Relaxed structures from a DFT study of HfCp(NMe2)3 adsorbed on bare AlN(10-10)

They can include metastable forms and reference structures, such as a clean host or a free molecule. Learned potentials proposed many of the starting structures, and made any amorphous part.

A slab (Al88C11H23HfN91), relaxed in r2SCAN+rVV10 with the first 88 atoms held:
214
Lattice="13.624 0 0 -4.8548 12.4616 0 0 0 33" pbc="T T F"
N 3.315 0.979 5
N 9.066 2.111 5
N 1.194 3.244 5
N 6.945 4.377 5
N -0.928 5.51 5
N 4.824 6.643 5
N 10.575 7.776 5
N 2.703 8.909 5
N 8.454 10.042 5
N 0.581 11.175 5
N 6.333 12.307 5
Al 12.464 1.041 5.201
Al 4.592 2.174 5.201
Al 10.343 3.307 5.201
Al 2.47 4.44 5.201
Al 8.222 5.573 5.201
Al 0.349 6.705 5.201
Al 6.101 7.838 5.201
Al -1.772 8.971 5.201
Al 3.979 10.104 5.201
Al -3.893 11.237 5.201
Al 1.858 12.37 5.201
N 0.442 0.414 5.84
Al 9.7 0.579 5.763
N 6.193 1.547 5.84
Al 1.828 1.712 5.763
N 11.944 2.68 5.84
Al 7.579 2.845 5.763
N 4.072 3.813 5.84
Al -0.294 3.978 5.763
N 9.823 4.946 5.84
Al 5.458 5.111 5.763
N 1.95 6.079 5.84
Al -2.415 6.244 5.763
N 7.702 7.212 5.84
Al 3.337 7.377 5.763
N -0.171 8.345 5.84
Al 9.088 8.509 5.763
N 5.581 9.477 5.84
Al 1.215 9.642 5.763
N -2.292 10.61 5.84
Al 6.967 10.775 5.763
N 3.459 11.743 5.84
Al -0.906 11.908 5.763
N 10.11 0.962 7.64
N 2.237 2.095 7.64
N 7.988 3.228 7.64
N 0.116 4.361 7.64
N 5.867 5.494 7.64
N -2.006 6.627 7.64
N 3.746 7.759 7.64
N 9.497 8.892 7.64
N 1.625 10.025 7.64
N 7.376 11.158 7.64
N -0.497 12.291 7.64
Al 5.735 1.119 7.68
Al 11.487 2.252 7.68
Al 3.614 3.384 7.68
Al 9.365 4.517 7.68
Al 1.493 5.65 7.68
Al 7.244 6.783 7.68
Al -0.628 7.916 7.68
Al 5.123 9.049 7.68
Al -2.75 10.182 7.68
Al 3.002 11.315 7.68
Al 8.753 12.447 7.68
N 7.236 0.398 8.535
Al 2.873 0.565 8.512
N 12.988 1.531 8.535
Al 8.625 1.698 8.512
N 5.115 2.664 8.535
Al 0.752 2.831 8.512
N 10.866 3.797 8.535
Al 6.503 3.964 8.512
N 2.994 4.929 8.535
Al -1.369 5.096 8.512
N 8.745 6.062 8.535
Al 4.382 6.229 8.512
N 0.872 7.195 8.535
Al 10.133 7.362 8.512
N 6.624 8.328 8.535
Al 2.261 8.495 8.512
N -1.249 9.461 8.535
Al 8.012 9.628 8.512
N 4.503 10.594 8.535
Al 0.14 10.761 8.512
N -3.37 11.727 8.535
Al 5.891 11.894 8.512
Al 6.802 0 10.337
N 3.293 0.959 10.332
Al 12.574 1.128 10.347
N 9.051 2.089 10.317
Al 4.675 2.268 10.347
N 1.162 3.248 10.341
Al 10.442 3.388 10.34
N 6.916 4.364 10.317
N -0.944 5.498 10.312
Al 8.311 5.66 10.339
N 4.793 6.632 10.321
Al 0.437 6.79 10.329
N 10.567 7.759 10.313
Al 6.198 7.923 10.34
N 2.682 8.904 10.324
Al -1.678 9.055 10.332
N 8.464 10.009 10.337
Al 4.077 10.191 10.339
N 0.567 11.161 10.321
N 6.332 12.285 10.321
Al 2.549 4.546 10.363
Al -3.778 11.314 10.361
N 0.436 0.386 11.228
Al 9.678 0.544 11.16
N 6.162 1.53 11.21
Al 1.793 1.698 11.178
N 11.935 2.656 11.21
Al 7.542 2.814 11.159
N 4.034 3.802 11.228
Al -0.344 3.98 11.22
N 9.789 4.911 11.182
Al 5.418 5.087 11.17
Al 11.162 6.197 11.173
N 7.681 7.193 11.211
Al 3.295 7.367 11.185
N -0.169 8.337 11.194
Al 9.087 8.456 11.215
N 5.572 9.459 11.203
Al 1.202 9.643 11.218
Al 6.96 10.738 11.172
N 3.439 11.727 11.197
Al -0.916 11.877 11.197
N 1.898 6.084 11.27
N -2.286 10.567 11.259
N -1.997 6.624 12.935
Al -0.634 7.91 12.948
N 10.138 0.952 12.991
N 2.236 2.138 13.025
N 7.979 3.228 12.979
Al 9.368 4.519 13.044
N 5.866 5.512 13.004
N 3.768 7.773 12.988
N 1.632 10.074 13.036
N 7.422 11.153 13.022
N -0.479 12.324 13.019
Al 5.766 1.168 13.086
Al 11.511 2.265 13.07
Al 3.623 3.436 13.11
N 0.08 4.432 13.098
Al 1.478 5.719 13.146
Al 7.278 6.792 13.079
N 9.563 8.859 13.084
Al 5.171 9.062 13.061
Al -2.679 10.161 13.127
Al 3.033 11.357 13.055
Al -4.823 12.458 13.104
Al 2.778 0.497 13.628
Al 8.556 1.623 13.631
Al 6.409 3.885 13.647
Al 4.279 6.149 13.641
Al 5.807 11.782 13.624
Al 0.628 2.768 13.66
Al 7.943 9.505 13.655
N 7.269 0.429 13.846
N 10.817 3.751 13.808
Al -1.57 5.033 13.83
N 8.729 6.023 13.82
Al 10.074 7.19 13.831
Al 2.332 8.549 13.827
N 4.519 10.596 13.812
N 13.006 1.535 13.854
N 5.119 2.696 13.87
N 2.976 4.977 13.889
N 6.644 8.329 13.856
N -1.133 9.396 13.941
Al 0.109 10.791 13.866
N -3.316 11.72 13.877
N 0.842 7.335 14.015
H -2.251 8.206 15.351
H -0.514 6.09 15.477
Hf 0.195 8.547 15.708
N 2.451 8.696 15.729
C -1.565 6.06 15.788
C -2.468 7.223 15.786
N 0.132 10.812 15.828
H -2.009 11.199 15.779
H 2.529 6.559 15.878
H 2.969 10.736 15.928
H 1.752 12.179 15.946
H 4.091 7.397 16.056
C 3.011 7.45 16.284
C 3.114 9.795 16.441
C -1.236 10.763 16.417
H 5.088 0.331 16.539
H 4.193 9.62 16.46
C 0.867 11.899 16.511
H -1.597 9.734 16.627
C 11.574 5.186 16.783
C 10.188 6.98 16.778
H -1.62 4.222 17.017
H 9.35 7.628 16.998
C 10.416 5.721 17.344
H 0.81 5.992 17.343
H 2.921 7.441 17.374
H -1.231 11.258 17.388
H 2.742 9.857 17.471
H 1.13 11.633 17.54
N 0.209 7.998 17.679
H 9.779 5.231 18.066
C 0.497 6.653 18.153
H -0.214 9.878 18.545
H -0.384 6.2 18.623
C -0.152 8.826 18.816
H 1.307 6.67 18.897
H -1.116 8.525 19.253
H 0.608 8.743 19.604

A slab (Al88C11H23HfN91), relaxed in r2SCAN+rVV10 with the first 88 atoms held:
214
Lattice="13.624 0 0 -4.8548 12.4616 0 0 0 33" pbc="T T F"
N 3.315 0.979 5
N 9.066 2.111 5
N 1.194 3.244 5
N 6.945 4.377 5
N -0.928 5.51 5
N 4.824 6.643 5
N 10.575 7.776 5
N 2.703 8.909 5
N 8.454 10.042 5
N 0.581 11.175 5
N 6.333 12.307 5
Al 12.464 1.041 5.201
Al 4.592 2.174 5.201
Al 10.343 3.307 5.201
Al 2.47 4.44 5.201
Al 8.222 5.573 5.201
Al 0.349 6.705 5.201
Al 6.101 7.838 5.201
Al -1.772 8.971 5.201
Al 3.979 10.104 5.201
Al -3.893 11.237 5.201
Al 1.858 12.37 5.201
N 0.442 0.414 5.84
Al 9.7 0.579 5.763
N 6.193 1.547 5.84
Al 1.828 1.712 5.763
N 11.944 2.68 5.84
Al 7.579 2.845 5.763
N 4.072 3.813 5.84
Al -0.294 3.978 5.763
N 9.823 4.946 5.84
Al 5.458 5.111 5.763
N 1.95 6.079 5.84
Al -2.415 6.244 5.763
N 7.702 7.212 5.84
Al 3.337 7.377 5.763
N -0.171 8.345 5.84
Al 9.088 8.509 5.763
N 5.581 9.477 5.84
Al 1.215 9.642 5.763
N -2.292 10.61 5.84
Al 6.967 10.775 5.763
N 3.459 11.743 5.84
Al -0.906 11.908 5.763
N 10.11 0.962 7.64
N 2.237 2.095 7.64
N 7.988 3.228 7.64
N 0.116 4.361 7.64
N 5.867 5.494 7.64
N -2.006 6.627 7.64
N 3.746 7.759 7.64
N 9.497 8.892 7.64
N 1.625 10.025 7.64
N 7.376 11.158 7.64
N -0.497 12.291 7.64
Al 5.735 1.119 7.68
Al 11.487 2.252 7.68
Al 3.614 3.384 7.68
Al 9.365 4.517 7.68
Al 1.493 5.65 7.68
Al 7.244 6.783 7.68
Al -0.628 7.916 7.68
Al 5.123 9.049 7.68
Al -2.75 10.182 7.68
Al 3.002 11.315 7.68
Al 8.753 12.447 7.68
N 7.236 0.398 8.535
Al 2.873 0.565 8.512
N 12.988 1.531 8.535
Al 8.625 1.698 8.512
N 5.115 2.664 8.535
Al 0.752 2.831 8.512
N 10.866 3.797 8.535
Al 6.503 3.964 8.512
N 2.994 4.929 8.535
Al -1.369 5.096 8.512
N 8.745 6.062 8.535
Al 4.382 6.229 8.512
N 0.872 7.195 8.535
Al 10.133 7.362 8.512
N 6.624 8.328 8.535
Al 2.261 8.495 8.512
N -1.249 9.461 8.535
Al 8.012 9.628 8.512
N 4.503 10.594 8.535
Al 0.14 10.761 8.512
N -3.37 11.727 8.535
Al 5.891 11.894 8.512
Al 6.812 0.001 10.347
N 3.3 0.963 10.319
Al 12.559 1.13 10.341
N 9.04 2.11 10.335
Al 4.691 2.264 10.345
N 1.176 3.231 10.317
N 6.932 4.362 10.317
Al 2.569 4.53 10.341
N -0.959 5.501 10.329
Al 8.308 5.658 10.337
N 4.819 6.622 10.325
Al 0.44 6.794 10.342
N 10.563 7.766 10.313
N 2.693 8.892 10.324
Al -1.677 9.062 10.341
N 8.441 10.015 10.33
Al 4.08 10.192 10.347
N 0.57 11.158 10.322
Al -3.801 11.323 10.344
N 6.315 12.293 10.324
Al 10.428 3.407 10.351
Al 6.206 7.919 10.354
N 0.418 0.395 11.215
Al 9.668 0.559 11.174
N 6.176 1.527 11.213
Al 1.798 1.684 11.169
N 11.921 2.663 11.204
Al 7.531 2.837 11.215
N 4.048 3.793 11.2
Al -0.325 3.952 11.161
N 9.783 4.949 11.241
Al 5.44 5.067 11.199
N 1.93 6.065 11.206
Al 11.165 6.242 11.2
N 7.704 7.179 11.244
Al 3.318 7.343 11.174
N -0.192 8.326 11.214
Al 9.084 8.472 11.202
N 5.567 9.453 11.222
Al 1.19 9.612 11.172
N -2.314 10.591 11.213
Al 6.941 10.747 11.173
N 3.444 11.723 11.221
Al -0.934 11.881 11.171
N 10.126 0.988 13.021
N 2.249 2.108 13
N 0.138 4.379 12.995
N 5.895 5.5 13.001
N -2.023 6.658 13.024
N 3.77 7.768 13.027
N 9.523 8.874 13.023
N 1.652 10.036 13.014
N 7.399 11.18 13.016
N -0.473 12.309 13.002
Al 0.017 0.019 13.094
Al 5.755 1.169 13.086
Al 11.518 2.282 13.067
N 7.987 3.266 13.057
Al 3.653 3.401 13.068
Al 9.376 4.54 13.08
Al 1.523 5.673 13.074
Al 7.264 6.79 13.083
Al -0.614 7.941 13.08
Al 5.154 9.068 13.093
Al -2.728 10.201 13.081
Al 3.032 11.338 13.097
Al 2.786 0.479 13.643
Al 8.509 1.612 13.635
Al 0.659 2.745 13.64
Al -1.455 5.028 13.601
Al 4.294 6.112 13.644
Al 2.16 8.391 13.645
Al 7.938 9.54 13.629
Al 0.049 10.676 13.633
Al 5.796 11.806 13.649
N 5.117 2.679 13.833
N 10.893 3.835 13.803
N 2.996 4.93 13.833
N -1.228 9.485 13.844
N 7.242 0.409 13.86
N 12.998 1.555 13.857
Al 6.42 3.926 13.917
N 0.875 7.201 13.85
Al 10.115 7.344 13.941
N 6.659 8.338 13.85
N 4.526 10.604 13.864
N -3.349 11.741 13.855
N 8.729 6.045 14.076
H 5.75 6.438 15.554
H 10.368 2.994 15.781
N 6.667 4.518 15.788
H 4.601 5.057 15.771
H -1.289 6.797 15.847
N 10.337 7.565 15.818
H 8.745 8.973 15.887
H -3.251 9.692 15.927
H 6.785 8.041 15.988
C 5.577 5.481 16.063
H -1.421 8.511 16.108
H 6.847 2.448 16.305
Hf 8.713 5.701 16.257
C -1.906 7.557 16.332
C 9.765 8.845 16.268
H 5.225 3.08 16.377
C 6.268 3.328 16.589
C 10.116 3.584 16.647
H -1.878 5.082 16.595
C 10.842 4.723 17.052
H 5.516 5.709 17.131
C 6.869 8.022 17.077
H -1.879 7.384 17.413
H 9.682 8.882 17.36
H 7.209 9.017 17.397
H 8.354 2.6 17.542
H 5.859 7.892 17.492
C 9.058 3.409 17.552
N 7.773 6.987 17.574
H 6.385 3.519 17.66
C 10.224 5.253 18.211
C 9.112 4.436 18.512
H 10.547 6.125 18.758
C 7.838 7.19 19.014
H 8.09 8.236 19.238
H 8.414 4.562 19.323
H 8.573 6.566 19.507
H 6.859 6.999 19.48

A slab (Al88C11H23HfN91), relaxed in r2SCAN+rVV10 with the first 88 atoms held:
214
Lattice="13.624 0 0 -4.8548 12.4616 0 0 0 33" pbc="T T F"
N 3.315 0.979 5
N 9.066 2.111 5
N 1.194 3.244 5
N 6.945 4.377 5
N -0.928 5.51 5
N 4.824 6.643 5
N 10.575 7.776 5
N 2.703 8.909 5
N 8.454 10.042 5
N 0.581 11.175 5
N 6.333 12.307 5
Al 12.464 1.041 5.201
Al 4.592 2.174 5.201
Al 10.343 3.307 5.201
Al 2.47 4.44 5.201
Al 8.222 5.573 5.201
Al 0.349 6.705 5.201
Al 6.101 7.838 5.201
Al -1.772 8.971 5.201
Al 3.979 10.104 5.201
Al -3.893 11.237 5.201
Al 1.858 12.37 5.201
N 0.442 0.414 5.84
Al 9.7 0.579 5.763
N 6.193 1.547 5.84
Al 1.828 1.712 5.763
N 11.944 2.68 5.84
Al 7.579 2.845 5.763
N 4.072 3.813 5.84
Al -0.294 3.978 5.763
N 9.823 4.946 5.84
Al 5.458 5.111 5.763
N 1.95 6.079 5.84
Al -2.415 6.244 5.763
N 7.702 7.212 5.84
Al 3.337 7.377 5.763
N -0.171 8.345 5.84
Al 9.088 8.509 5.763
N 5.581 9.477 5.84
Al 1.215 9.642 5.763
N -2.292 10.61 5.84
Al 6.967 10.775 5.763
N 3.459 11.743 5.84
Al -0.906 11.908 5.763
N 10.11 0.962 7.64
N 2.237 2.095 7.64
N 7.988 3.228 7.64
N 0.116 4.361 7.64
N 5.867 5.494 7.64
N -2.006 6.627 7.64
N 3.746 7.759 7.64
N 9.497 8.892 7.64
N 1.625 10.025 7.64
N 7.376 11.158 7.64
N -0.497 12.291 7.64
Al 5.735 1.119 7.68
Al 11.487 2.252 7.68
Al 3.614 3.384 7.68
Al 9.365 4.517 7.68
Al 1.493 5.65 7.68
Al 7.244 6.783 7.68
Al -0.628 7.916 7.68
Al 5.123 9.049 7.68
Al -2.75 10.182 7.68
Al 3.002 11.315 7.68
Al 8.753 12.447 7.68
N 7.236 0.398 8.535
Al 2.873 0.565 8.512
N 12.988 1.531 8.535
Al 8.625 1.698 8.512
N 5.115 2.664 8.535
Al 0.752 2.831 8.512
N 10.866 3.797 8.535
Al 6.503 3.964 8.512
N 2.994 4.929 8.535
Al -1.369 5.096 8.512
N 8.745 6.062 8.535
Al 4.382 6.229 8.512
N 0.872 7.195 8.535
Al 10.133 7.362 8.512
N 6.624 8.328 8.535
Al 2.261 8.495 8.512
N -1.249 9.461 8.535
Al 8.012 9.628 8.512
N 4.503 10.594 8.535
Al 0.14 10.761 8.512
N -3.37 11.727 8.535
Al 5.891 11.894 8.512
N 3.296 0.969 10.317
N 9.047 2.107 10.323
Al 4.687 2.268 10.342
N 1.173 3.236 10.324
N 6.931 4.366 10.315
Al 2.572 4.53 10.348
N -0.958 5.501 10.333
Al 8.315 5.654 10.34
N 4.822 6.614 10.335
Al 0.442 6.789 10.344
N 10.562 7.764 10.314
N 2.693 8.886 10.321
Al -1.679 9.06 10.338
N 8.438 10.018 10.326
Al 4.08 10.188 10.339
N 0.569 11.155 10.32
Al -3.806 11.328 10.341
N 6.317 12.298 10.325
Al 1.957 12.459 10.342
Al 12.555 1.14 10.35
Al 10.43 3.406 10.354
Al 6.208 7.916 10.353
N 0.417 0.402 11.218
Al 9.669 0.562 11.174
N 6.171 1.527 11.193
Al 1.798 1.69 11.173
N 11.913 2.671 11.236
Al 7.535 2.83 11.191
N 4.052 3.795 11.219
Al -0.328 3.957 11.176
Al 5.449 5.064 11.217
N 1.929 6.06 11.221
Al 11.171 6.245 11.208
N 7.702 7.171 11.244
Al 3.317 7.341 11.175
N -0.195 8.319 11.211
Al 9.077 8.474 11.195
N 5.566 9.454 11.211
Al 1.187 9.604 11.165
N -2.316 10.596 11.198
Al 6.94 10.749 11.172
N 3.45 11.72 11.203
Al -0.938 11.883 11.16
N 9.795 4.947 11.25
N 10.117 0.989 13.029
N 2.25 2.117 13.01
N 7.995 3.25 12.989
N 0.12 4.384 13.02
N -2.028 6.656 13.046
N 3.775 7.768 13.023
N 9.525 8.891 12.998
N 1.654 10.025 12.997
N 7.397 11.193 13.013
N -0.484 12.313 12.986
Al 0.012 0.026 13.094
Al 5.752 1.158 13.054
Al 11.5 2.287 13.116
Al 3.667 3.398 13.095
Al 9.373 4.528 13.083
N 5.908 5.49 13.06
Al 1.519 5.671 13.096
Al 7.271 6.802 13.091
Al -0.611 7.94 13.08
Al 5.165 9.07 13.08
Al -2.724 10.21 13.059
Al 3.033 11.325 13.067
Al 2.783 0.48 13.64
Al 8.49 1.608 13.634
Al -1.479 5.021 13.645
Al 4.29 6.117 13.645
Al 2.164 8.392 13.643
Al 7.95 9.558 13.63
Al 0.061 10.687 13.613
Al 5.789 11.806 13.646
Al 0.656 2.747 13.652
N 7.228 0.381 13.804
N 5.136 2.663 13.849
N 6.677 8.36 13.818
N -1.22 9.499 13.814
N -3.352 11.742 13.849
N 12.996 1.557 13.874
N 10.859 3.829 13.91
Al 6.466 3.884 13.91
N 3.004 4.931 13.862
N 0.877 7.206 13.861
Al 10.095 7.369 13.924
N 4.522 10.598 13.855
N 8.737 6.044 14.065
H 7.145 1.911 15.498
H 8.798 2.693 15.508
H 5.833 6.529 15.53
N 7.156 4.034 15.773
N 10.225 7.709 15.794
H -3.56 9.845 15.758
C 7.777 2.696 15.934
H -1.374 7.029 15.863
H -1.572 8.756 15.943
H 8.502 8.949 15.913
H 5.694 8.167 16.135
Hf 8.679 5.801 16.236
C 9.566 8.967 16.192
C -2.009 7.815 16.28
H 5.229 4.738 16.386
C 5.907 7.137 16.436
H 5.463 3.02 16.56
C 5.962 3.987 16.666
H 10.354 3.143 16.878
H 7.911 2.414 16.977
H -1.927 5.41 16.99
N 7.235 7.014 17.018
H 5.144 6.798 17.152
H 9.581 9.09 17.282
H -1.946 7.76 17.369
C 10.057 4.004 17.456
C 10.765 5.219 17.493
H 6.238 4.146 17.713
H 6.966 8.887 17.934
C 7.246 7.858 18.201
C 8.936 4.135 18.308
C 10.076 6.1 18.37
H 8.2 3.384 18.536
H 10.365 7.107 18.621
H 8.223 7.896 18.672
C 8.961 5.417 18.877
H 6.513 7.51 18.944
H 8.223 5.809 19.558

A slab (Al88C11H23HfN91), relaxed in r2SCAN+rVV10 with the first 88 atoms held:
214
Lattice="13.624 0 0 -4.8548 12.4616 0 0 0 33" pbc="T T F"
N 3.315 0.979 5
N 9.066 2.111 5
N 1.194 3.244 5
N 6.945 4.377 5
N -0.928 5.51 5
N 4.824 6.643 5
N 10.575 7.776 5
N 2.703 8.909 5
N 8.454 10.042 5
N 0.581 11.175 5
N 6.333 12.307 5
Al 12.464 1.041 5.201
Al 4.592 2.174 5.201
Al 10.343 3.307 5.201
Al 2.47 4.44 5.201
Al 8.222 5.573 5.201
Al 0.349 6.705 5.201
Al 6.101 7.838 5.201
Al -1.772 8.971 5.201
Al 3.979 10.104 5.201
Al -3.893 11.237 5.201
Al 1.858 12.37 5.201
N 0.442 0.414 5.84
Al 9.7 0.579 5.763
N 6.193 1.547 5.84
Al 1.828 1.712 5.763
N 11.944 2.68 5.84
Al 7.579 2.845 5.763
N 4.072 3.813 5.84
Al -0.294 3.978 5.763
N 9.823 4.946 5.84
Al 5.458 5.111 5.763
N 1.95 6.079 5.84
Al -2.415 6.244 5.763
N 7.702 7.212 5.84
Al 3.337 7.377 5.763
N -0.171 8.345 5.84
Al 9.088 8.509 5.763
N 5.581 9.477 5.84
Al 1.215 9.642 5.763
N -2.292 10.61 5.84
Al 6.967 10.775 5.763
N 3.459 11.743 5.84
Al -0.906 11.908 5.763
N 10.11 0.962 7.64
N 2.237 2.095 7.64
N 7.988 3.228 7.64
N 0.116 4.361 7.64
N 5.867 5.494 7.64
N -2.006 6.627 7.64
N 3.746 7.759 7.64
N 9.497 8.892 7.64
N 1.625 10.025 7.64
N 7.376 11.158 7.64
N -0.497 12.291 7.64
Al 5.735 1.119 7.68
Al 11.487 2.252 7.68
Al 3.614 3.384 7.68
Al 9.365 4.517 7.68
Al 1.493 5.65 7.68
Al 7.244 6.783 7.68
Al -0.628 7.916 7.68
Al 5.123 9.049 7.68
Al -2.75 10.182 7.68
Al 3.002 11.315 7.68
Al 8.753 12.447 7.68
N 7.236 0.398 8.535
Al 2.873 0.565 8.512
N 12.988 1.531 8.535
Al 8.625 1.698 8.512
N 5.115 2.664 8.535
Al 0.752 2.831 8.512
N 10.866 3.797 8.535
Al 6.503 3.964 8.512
N 2.994 4.929 8.535
Al -1.369 5.096 8.512
N 8.745 6.062 8.535
Al 4.382 6.229 8.512
N 0.872 7.195 8.535
Al 10.133 7.362 8.512
N 6.624 8.328 8.535
Al 2.261 8.495 8.512
N -1.249 9.461 8.535
Al 8.012 9.628 8.512
N 4.503 10.594 8.535
Al 0.14 10.761 8.512
N -3.37 11.727 8.535
Al 5.891 11.894 8.512
N 3.303 0.951 10.334
N 9.056 2.098 10.322
Al 4.683 2.26 10.344
N 1.176 3.228 10.327
N 6.929 4.36 10.319
Al 2.564 4.529 10.344
N -0.955 5.507 10.336
Al 8.321 5.659 10.342
N 4.803 6.628 10.32
N 10.563 7.762 10.314
Al 6.197 7.926 10.34
N 2.672 8.897 10.323
Al -1.686 9.059 10.339
N 8.45 10.021 10.323
Al 4.07 10.19 10.335
N 0.567 11.165 10.314
N 6.329 12.292 10.322
Al 1.953 12.46 10.339
Al 12.57 1.13 10.351
Al 10.444 3.403 10.35
Al 0.432 6.805 10.353
Al -3.788 11.319 10.354
N 0.432 0.386 11.236
Al 9.68 0.55 11.166
N 6.168 1.527 11.213
Al 1.804 1.683 11.179
N 11.933 2.662 11.222
Al 7.551 2.818 11.171
N 4.046 3.791 11.219
Al -0.324 3.961 11.178
N 9.806 4.929 11.217
Al 5.426 5.08 11.168
N 1.923 6.06 11.21
Al 11.163 6.239 11.217
N 7.679 7.187 11.196
Al 3.299 7.35 11.165
N -0.215 8.346 11.243
Al 9.07 8.464 11.192
N 5.56 9.464 11.198
Al 1.173 9.634 11.191
N -2.292 10.584 11.25
Al 6.949 10.742 11.171
N 3.445 11.726 11.198
Al -0.908 11.873 11.21
N 10.147 0.974 13.007
N 2.26 2.109 13.024
N 8.013 3.251 13.003
N 0.133 4.388 13.026
N 5.878 5.501 12.999
N 3.759 7.778 12.997
N 9.521 8.898 12.987
N 1.616 10.054 12.992
N 7.403 11.162 13.027
N -0.471 12.273 13.049
Al 0.017 -0.001 13.114
Al 5.761 1.138 13.082
Al 11.522 2.278 13.097
Al 3.646 3.414 13.099
Al 9.387 4.573 13.093
Al 1.521 5.691 13.083
N -2.007 6.668 13.061
Al 7.28 6.793 13.058
Al -0.612 7.942 13.091
Al 5.143 9.069 13.059
Al -2.74 10.192 13.081
Al 3.022 11.336 13.053
Al 2.787 0.466 13.646
Al 8.547 1.617 13.621
Al 6.415 3.874 13.646
Al -1.482 5.013 13.646
Al 4.289 6.146 13.638
Al 2.175 8.439 13.627
Al 7.917 9.5 13.633
Al 5.791 11.789 13.637
Al 0.657 2.745 13.654
N 7.275 0.42 13.812
N 0.9 7.243 13.821
N 6.611 8.321 13.805
N 4.506 10.601 13.838
N 13.012 1.541 13.872
N 5.136 2.673 13.863
N 10.874 3.809 13.859
N 3.006 4.953 13.861
N 8.745 6.085 13.852
Al 10.051 7.332 13.913
Al 0.142 10.725 13.925
N -3.34 11.721 13.907
N -1.27 9.458 14.065
H -0.972 6.547 15.543
H 8.12 8.148 15.487
H 9.007 9.749 15.5
H 2.619 10.449 15.744
N 10.238 8.024 15.776
N 0.508 10.812 15.792
H 4.885 0.432 15.876
C 8.942 8.73 15.925
H 1.578 8.977 15.891
H 6.582 0.065 15.959
H 0.649 6.318 16.162
Hf -1.526 9.43 16.234
C 1.699 10.032 16.178
C 0.747 12.181 16.29
H 10.831 6.076 16.436
H 9.12 6.392 16.55
C -0.371 6.583 16.456
C 10.106 6.846 16.68
H -4.04 11.322 16.805
H 3.186 0.014 16.936
N -0.431 7.911 17.048
H 8.661 8.883 16.965
H -0.756 5.833 17.162
H 1.828 10.024 17.267
C -3.216 10.966 17.405
H 0.696 12.241 17.381
C -1.947 11.572 17.451
H 10.244 7.131 17.728
H 1.398 7.512 18.004
C 0.386 7.864 18.249
C -3.19 9.853 18.276
C -1.14 10.828 18.352
H 9.623 9.183 18.506
H -0.116 11.036 18.615
H 0.483 8.837 18.721
C -1.92 9.781 18.865
H -0.029 7.159 18.984
H -1.6 9.025 19.564
